Relaxed crystal structures

CuZnScS3 (R3m), relaxed in r2SCAN:
{"group": "R3m", "cell": {"a": 3.756, "c": 27.413}, "sites": [["Sc", "3a", 0, 0, 0], ["Cu", "3a", 0, 0, 0.7533], ["Zn", "3a", 0, 0, 0.5303], ["S", "3a", 0, 0, 0.3885], ["S", "3a", 0, 0, 0.8358], ["S", "3a", 0, 0, 0.617]]}

CuMgScS3 (R3m), relaxed in r2SCAN:
{"group": "R3m", "cell": {"a": 3.82, "c": 27.881}, "sites": [["Sc", "3a", 0, 0, 0], ["Cu", "3a", 0, 0, 0.75], ["Mg", "3a", 0, 0, 0.529], ["S", "3a", 0, 0, 0.3866], ["S", "3a", 0, 0, 0.8312], ["S", "3a", 0, 0, 0.6184]]}

CuCdScS3 (R3m), relaxed in r2SCAN:
{"group": "R3m", "cell": {"a": 3.854, "c": 28.482}, "sites": [["Sc", "3a", 0, 0, 0], ["Cu", "3a", 0, 0, 0.7472], ["Cd", "3a", 0, 0, 0.5303], ["S", "3a", 0, 0, 0.3854], ["S", "3a", 0, 0, 0.8263], ["S", "3a", 0, 0, 0.6202]]}
